Relaxed structures from a DFT study of these cases:
- the etch step (*Ge)2(*GeH)SiH + Cl2(g) → (*Ge)2SiHCl + *GeHCl (Cl2 breaking the Si-Ge dimer bond) on Si0.5Ge0.5(100)-(2×1), with one H on each dimer atom
- the etch step Cl2(g) → Cl (on a further Ge) + Cl (on a further Si), with the surface's Si-Ge parted (the first reaction of Cl2 near the Si-Ge dimer bond of (*Ge)2(*GeH)SiH) on Si0.5Ge0.5(100)-(2×1), with one H on each dimer atom

They can include metastable forms and reference structures, such as a clean host or a free molecule. Learned potentials proposed many of the starting structures, and made any amorphous part.

A slab (Cl2Ge28H24Si28), relaxed in r2SCAN+rVV10 with the first 32 atoms held:
82
Lattice="11.0667 0 0 0 11.0667 0 0 0 27.5" pbc="T T F"
H 3.598 0.842 6.015
H 9.121 0.841 6.005
H 4.704 1.916 6.021
H 10.257 1.954 6.036
H 0.807 3.582 6.037
H 6.372 3.599 6.017
H 1.93 4.685 6.029
H 7.483 4.721 6.046
H 9.133 6.326 6.044
H 3.584 6.371 6
H 4.724 7.489 6.036
H 10.237 7.505 6.044
H 0.831 9.102 6.049
H 6.342 9.119 6.042
H 1.928 10.234 6.017
H 7.467 10.225 6.018
Ge 2.767 0 6.959
Ge 8.3 0 6.959
Si 0 2.767 6.959
Ge 5.533 2.767 6.959
Ge 2.767 5.533 6.959
Si 8.3 5.533 6.959
Si 0 8.3 6.959
Si 5.533 8.3 6.959
Si 1.383 1.383 8.343
Ge 6.917 1.383 8.343
Si 4.15 4.15 8.343
Ge 9.683 4.15 8.343
Si 1.383 6.917 8.343
Si 6.917 6.917 8.343
Ge 4.15 9.683 8.343
Ge 9.683 9.683 8.343
Si 2.724 2.807 9.674
Si 0.05 5.514 9.702
Ge 5.532 5.534 9.72
Ge 2.754 8.278 9.742
Si 8.259 8.303 9.688
Si 5.55 11.046 9.714
Ge 11.065 0.045 9.761
Ge 8.332 2.74 9.787
Ge 4.12 1.384 10.983
Ge 9.664 6.9 10.986
Si 1.367 4.13 11.134
Si 6.932 4.164 11.058
Si 1.394 9.698 11.058
Si 9.715 1.397 11.229
Ge 4.163 6.92 11.223
Ge 6.908 9.667 11.169
Ge 5.536 2.775 12.362
Si 8.277 5.545 12.355
Ge 11.05 8.322 12.367
Si 2.767 11.059 12.353
Si 0.035 2.768 12.575
Ge 2.73 5.492 12.616
Si 5.544 8.303 12.642
Ge 8.341 11.057 12.639
Si 1.459 1.295 13.815
Ge 9.631 4.241 13.843
Si 4.098 9.787 13.831
Ge 6.831 1.442 13.931
Ge 4.228 4.077 13.945
Si 6.996 6.839 13.85
Ge 1.28 6.977 13.934
Si 9.778 9.604 13.918
Si 4.996 0.467 15.114
Ge 3.256 2.182 15.144
Si 6.067 5.076 15.114
Si 10.519 6.039 15.145
Ge 8.803 7.779 15.136
Ge 2.256 8.894 15.09
Si 0.503 10.607 15.065
Ge 7.781 3.326 15.157
H 5.347 0.045 16.501
H 5.719 5.485 16.506
H 10.846 5.598 16.529
H 0.177 11.019 16.461
H 2.826 2.523 16.579
H 8.19 2.98 16.597
H 8.372 8.153 16.561
H 2.677 8.569 16.553
Cl 0.881 8.124 17.904
Cl 10.461 7.624 19.195

A slab (Cl2Ge28H24Si28), relaxed in r2SCAN+rVV10 with the first 32 atoms held:
82
Lattice="11.0667 0 0 0 11.0667 0 0 0 27.5" pbc="T T F"
H 3.598 0.842 6.015
H 9.121 0.841 6.005
H 4.704 1.916 6.021
H 10.257 1.954 6.036
H 0.807 3.582 6.037
H 6.372 3.599 6.017
H 1.93 4.685 6.029
H 7.483 4.721 6.046
H 9.133 6.326 6.044
H 3.584 6.371 6
H 4.724 7.489 6.036
H 10.237 7.505 6.044
H 0.831 9.102 6.049
H 6.342 9.119 6.042
H 1.928 10.234 6.017
H 7.467 10.225 6.018
Ge 2.767 0 6.959
Ge 8.3 0 6.959
Si 0 2.767 6.959
Ge 5.533 2.767 6.959
Ge 2.767 5.533 6.959
Si 8.3 5.533 6.959
Si 0 8.3 6.959
Si 5.533 8.3 6.959
Si 1.383 1.383 8.343
Ge 6.917 1.383 8.343
Si 4.15 4.15 8.343
Ge 9.683 4.15 8.343
Si 1.383 6.917 8.343
Si 6.917 6.917 8.343
Ge 4.15 9.683 8.343
Ge 9.683 9.683 8.343
Si 2.724 2.808 9.674
Si 0.051 5.513 9.703
Ge 5.533 5.533 9.721
Ge 2.752 8.278 9.742
Si 8.26 8.303 9.688
Si 5.551 11.046 9.714
Ge 11.064 0.046 9.761
Ge 8.333 2.739 9.786
Ge 4.119 1.386 10.982
Ge 9.665 6.9 10.987
Si 1.367 4.129 11.135
Si 6.934 4.162 11.057
Si 1.393 9.7 11.057
Si 9.716 1.398 11.231
Ge 4.161 6.919 11.221
Ge 6.91 9.667 11.169
Ge 5.536 2.775 12.363
Si 8.282 5.54 12.354
Ge 11.05 8.324 12.368
Si 2.772 11.054 12.351
Si 0.034 2.769 12.581
Ge 2.727 5.493 12.617
Si 5.54 8.304 12.635
Ge 8.342 11.059 12.639
Si 1.468 1.296 13.814
Si 6.991 6.835 13.835
Si 4.089 9.776 13.83
Ge 6.829 1.44 13.932
Ge 4.228 4.077 13.945
Ge 9.633 4.243 13.857
Ge 1.282 6.986 13.933
Si 9.774 9.604 13.923
Si 0.528 10.584 15.048
Si 4.998 0.455 15.109
Ge 3.265 2.178 15.145
Si 6.066 5.078 15.11
Si 10.52 6.056 15.148
Ge 8.786 7.778 15.128
Ge 2.281 8.871 15.118
Ge 7.776 3.325 15.16
H 0.201 11.034 16.447
H 5.347 0.038 16.498
H 5.721 5.494 16.501
H 10.862 5.655 16.543
H 8.319 8.133 16.544
H 2.83 2.517 16.579
H 8.181 2.98 16.602
H 2.683 8.545 16.563
Cl 10.832 9.238 17.928
Cl 10.323 7.77 19.217

A slab (Cl2Ge28H24Si28), relaxed in r2SCAN+rVV10 with the first 32 atoms held:
82
Lattice="11.0667 0 0 0 11.0667 0 0 0 27.5" pbc="T T F"
H 3.598 0.842 6.015
H 9.121 0.841 6.005
H 4.704 1.916 6.021
H 10.257 1.954 6.036
H 0.807 3.582 6.037
H 6.372 3.599 6.017
H 1.93 4.685 6.029
H 7.483 4.721 6.046
H 9.133 6.326 6.044
H 3.584 6.371 6
H 4.724 7.489 6.036
H 10.237 7.505 6.044
H 0.831 9.102 6.049
H 6.342 9.119 6.042
H 1.928 10.234 6.017
H 7.467 10.225 6.018
Ge 2.767 0 6.959
Ge 8.3 0 6.959
Si 0 2.767 6.959
Ge 5.533 2.767 6.959
Ge 2.767 5.533 6.959
Si 8.3 5.533 6.959
Si 0 8.3 6.959
Si 5.533 8.3 6.959
Si 1.383 1.383 8.343
Ge 6.917 1.383 8.343
Si 4.15 4.15 8.343
Ge 9.683 4.15 8.343
Si 1.383 6.917 8.343
Si 6.917 6.917 8.343
Ge 4.15 9.683 8.343
Ge 9.683 9.683 8.343
Si 2.724 2.808 9.674
Si 0.05 5.512 9.704
Ge 5.532 5.534 9.72
Ge 2.753 8.278 9.741
Si 8.26 8.303 9.688
Si 5.55 11.047 9.715
Ge 11.065 0.045 9.76
Ge 8.333 2.74 9.786
Ge 4.118 1.385 10.983
Ge 9.668 6.901 10.988
Si 1.367 4.128 11.137
Si 6.933 4.162 11.056
Si 1.395 9.701 11.057
Si 9.715 1.397 11.229
Ge 4.159 6.919 11.22
Ge 6.909 9.667 11.169
Ge 5.535 2.775 12.362
Si 8.277 5.546 12.353
Ge 11.056 8.324 12.369
Si 2.768 11.06 12.352
Si 0.039 2.76 12.581
Ge 2.728 5.491 12.618
Si 5.535 8.307 12.635
Ge 8.344 11.058 12.638
Si 1.458 1.281 13.827
Ge 9.623 4.228 13.844
Si 6.982 6.837 13.837
Si 4.081 9.778 13.828
Ge 6.828 1.438 13.93
Ge 4.225 4.072 13.946
Ge 1.295 6.991 13.939
Si 9.785 9.608 13.919
Si 4.996 0.454 15.105
Ge 3.259 2.174 15.147
Si 6.061 5.078 15.111
Si 10.507 6.058 15.111
Ge 8.782 7.788 15.116
Ge 2.28 8.882 15.131
Si 0.514 10.587 15.085
Ge 7.771 3.324 15.161
H 5.357 0.038 16.492
H 5.718 5.493 16.503
H 10.826 5.62 16.516
H 8.352 8.145 16.544
H 0.17 11.003 16.476
H 2.833 2.512 16.584
H 8.186 2.984 16.601
H 2.72 8.556 16.564
Cl 0.193 7.458 17.939
Cl 0.678 8.97 19.19

A slab (Cl2Ge28H24Si28), relaxed in r2SCAN+rVV10 with the first 32 atoms held:
82
Lattice="11.0667 0 0 0 11.0667 0 0 0 27.5" pbc="T T F"
H 3.598 0.842 6.015
H 9.121 0.841 6.006
H 4.704 1.916 6.021
H 10.257 1.954 6.036
H 0.807 3.582 6.037
H 6.372 3.599 6.017
H 1.93 4.685 6.029
H 7.483 4.721 6.046
H 9.133 6.326 6.044
H 3.584 6.371 6
H 4.724 7.488 6.036
H 10.237 7.505 6.044
H 0.831 9.102 6.049
H 6.342 9.119 6.042
H 1.928 10.234 6.017
H 7.467 10.225 6.018
Ge 2.767 0 6.959
Ge 8.3 0 6.959
Si 0 2.767 6.959
Ge 5.533 2.767 6.959
Ge 2.767 5.533 6.959
Si 8.3 5.533 6.959
Si 0 8.3 6.959
Si 5.533 8.3 6.959
Si 1.383 1.383 8.343
Ge 6.917 1.383 8.343
Si 4.15 4.15 8.343
Ge 9.683 4.15 8.343
Si 1.383 6.917 8.343
Si 6.917 6.917 8.343
Ge 4.15 9.683 8.343
Ge 9.683 9.683 8.343
Si 2.726 2.804 9.674
Si 0.053 5.51 9.708
Ge 5.554 5.526 9.718
Ge 2.728 8.288 9.74
Si 8.254 8.307 9.692
Si 5.551 11.044 9.718
Ge 0.005 0.024 9.755
Ge 8.323 2.765 9.785
Ge 4.117 1.381 10.986
Ge 9.662 6.9 10.988
Si 1.374 4.123 11.137
Si 6.958 4.195 11.107
Si 1.361 9.674 11.104
Si 9.719 1.403 11.169
Ge 4.16 6.919 11.162
Ge 6.907 9.666 11.183
Ge 5.539 2.783 12.361
Si 8.325 5.586 12.432
Ge 11 8.281 12.442
Si 2.761 11.048 12.356
Si 0.031 2.726 12.54
Ge 8.362 0.04 12.596
Ge 2.766 5.504 12.577
Si 5.495 8.282 12.606
Si 1.46 1.283 13.817
Ge 9.658 4.179 13.848
Si 4.074 9.769 13.83
Ge 6.834 1.448 13.918
Ge 4.232 4.08 13.94
Si 6.924 6.84 13.864
Ge 1.336 6.968 13.929
Si 9.778 9.686 13.932
H 6.881 9.713 15.003
Si 5 0.455 15.093
Ge 3.265 2.176 15.13
Si 6.061 5.059 15.147
Ge 7.973 8.621 15.096
Ge 2.274 8.873 15.143
Si 0.53 10.603 15.105
Ge 7.784 3.314 15.175
Si 0.167 5.341 15.201
H 1.178 4.333 15.629
H 5.342 0.056 16.488
H 5.708 5.464 16.536
H 0.188 11.024 16.494
H 2.839 2.517 16.565
H 8.191 2.956 16.611
H 2.683 8.531 16.582
Cl 10.384 6.078 16.924
Cl 8.08 8.433 17.26

A slab (Cl2Ge28H24Si28), relaxed in r2SCAN+rVV10 with the first 32 atoms held:
82
Lattice="11.0667 0 0 0 11.0667 0 0 0 27.5" pbc="T T F"
H 3.598 0.842 6.015
H 9.121 0.841 6.005
H 4.704 1.916 6.021
H 10.257 1.954 6.036
H 0.807 3.582 6.037
H 6.372 3.599 6.017
H 1.93 4.685 6.029
H 7.483 4.721 6.046
H 9.133 6.326 6.044
H 3.584 6.371 6
H 4.724 7.489 6.036
H 10.237 7.505 6.044
H 0.831 9.102 6.049
H 6.342 9.119 6.042
H 1.928 10.234 6.017
H 7.467 10.225 6.018
Ge 2.767 0 6.959
Ge 8.3 0 6.959
Si 0 2.767 6.959
Ge 5.533 2.767 6.959
Ge 2.767 5.533 6.959
Si 8.3 5.533 6.959
Si 0 8.3 6.959
Si 5.533 8.3 6.959
Si 1.383 1.383 8.343
Ge 6.917 1.383 8.343
Si 4.15 4.15 8.343
Ge 9.683 4.15 8.343
Si 1.383 6.917 8.343
Si 6.917 6.917 8.343
Ge 4.15 9.683 8.343
Ge 9.683 9.683 8.343
Si 2.726 2.806 9.675
Si 0.054 5.509 9.707
Ge 5.548 5.528 9.717
Ge 2.73 8.286 9.742
Si 8.256 8.306 9.689
Si 5.549 11.047 9.716
Ge 0.003 0.03 9.756
Ge 8.324 2.763 9.787
Ge 4.117 1.383 10.988
Ge 9.662 6.9 10.983
Si 1.375 4.123 11.138
Si 6.949 4.191 11.099
Si 1.365 9.682 11.096
Si 9.723 1.408 11.18
Ge 4.156 6.915 11.173
Ge 6.907 9.666 11.174
Ge 5.539 2.781 12.366
Si 8.318 5.581 12.414
Ge 11.009 8.286 12.423
Si 2.763 11.05 12.358
Ge 8.362 0.033 12.594
Si 0.042 2.729 12.554
Ge 2.766 5.49 12.59
Si 5.502 8.285 12.603
Si 1.467 1.281 13.83
Ge 9.656 4.182 13.835
Si 4.081 9.764 13.827
Ge 6.841 1.441 13.917
Si 6.932 6.845 13.856
Ge 1.339 6.967 13.916
Si 9.781 9.676 13.921
Ge 4.233 4.072 13.956
Si 5.009 0.446 15.086
Ge 3.28 2.16 15.143
Si 6.068 5.063 15.143
Ge 8.03 8.568 15.129
Ge 2.275 8.871 15.132
Si 0.526 10.598 15.104
Ge 7.789 3.313 15.167
Si 10.923 5.647 15.202
H 6.942 9.653 15.283
H 9.991 6.515 15.957
H 5.346 0.05 16.484
H 5.724 5.469 16.535
H 0.179 11.011 16.493
H 2.902 2.448 16.598
H 8.203 2.966 16.603
Cl 0.902 4.558 16.622
H 2.678 8.523 16.571
Cl 8.415 8.106 17.228

A slab (Cl2Ge28H24Si28), relaxed in r2SCAN+rVV10 with the first 32 atoms held:
82
Lattice="11.0667 0 0 0 11.0667 0 0 0 27.5" pbc="T T F"
H 3.598 0.842 6.015
H 9.121 0.841 6.005
H 4.704 1.916 6.021
H 10.257 1.954 6.036
H 0.807 3.582 6.037
H 6.372 3.599 6.017
H 1.93 4.685 6.029
H 7.483 4.721 6.046
H 9.133 6.326 6.044
H 3.584 6.371 6
H 4.724 7.489 6.036
H 10.237 7.505 6.044
H 0.831 9.102 6.049
H 6.342 9.119 6.042
H 1.928 10.234 6.017
H 7.467 10.225 6.018
Ge 2.767 0 6.959
Ge 8.3 0 6.959
Si 0 2.767 6.959
Ge 5.533 2.767 6.959
Ge 2.767 5.533 6.959
Si 8.3 5.533 6.959
Si 0 8.3 6.959
Si 5.533 8.3 6.959
Si 1.383 1.383 8.343
Ge 6.917 1.383 8.343
Si 4.15 4.15 8.343
Ge 9.683 4.15 8.343
Si 1.383 6.917 8.343
Si 6.917 6.917 8.343
Ge 4.15 9.683 8.343
Ge 9.683 9.683 8.343
Si 2.723 2.809 9.677
Si 0.053 5.509 9.707
Ge 5.556 5.525 9.72
Ge 2.73 8.287 9.738
Si 8.257 8.306 9.692
Si 5.547 11.048 9.714
Ge 0.006 0.021 9.758
Ge 8.324 2.763 9.782
Ge 4.116 1.383 10.986
Ge 9.664 6.9 10.986
Si 1.37 4.128 11.143
Si 6.963 4.19 11.107
Si 1.366 9.67 11.104
Si 9.719 1.404 11.168
Ge 4.16 6.922 11.161
Ge 6.904 9.67 11.172
Ge 5.541 2.783 12.361
Si 8.328 5.586 12.431
Ge 11.004 8.278 12.441
Si 2.762 11.049 12.356
Si 0.02 2.73 12.544
Ge 8.353 0.042 12.59
Ge 2.762 5.517 12.581
Si 5.495 8.293 12.6
Si 1.457 1.286 13.811
Si 6.925 6.853 13.844
Si 4.076 9.771 13.833
Ge 6.834 1.448 13.923
Ge 4.231 4.085 13.933
Ge 9.648 4.186 13.869
Si 9.774 9.688 13.909
Ge 1.33 6.978 13.955
Si 4.998 0.457 15.097
Ge 3.266 2.179 15.125
Si 6.057 5.074 15.136
Ge 8.063 8.538 15.119
Si 0.517 10.612 15.098
Ge 7.772 3.319 15.185
H 1.355 4.176 15.18
Si 0.291 5.218 15.176
Ge 2.27 8.89 15.15
H 6.985 9.605 15.405
H 5.336 0.062 16.494
H 5.703 5.482 16.524
H 0.165 11.032 16.484
H 2.843 2.517 16.561
H 8.171 2.969 16.624
H 2.673 8.556 16.592
Cl 8.631 7.902 17.116
Cl 10.955 5.502 17.172
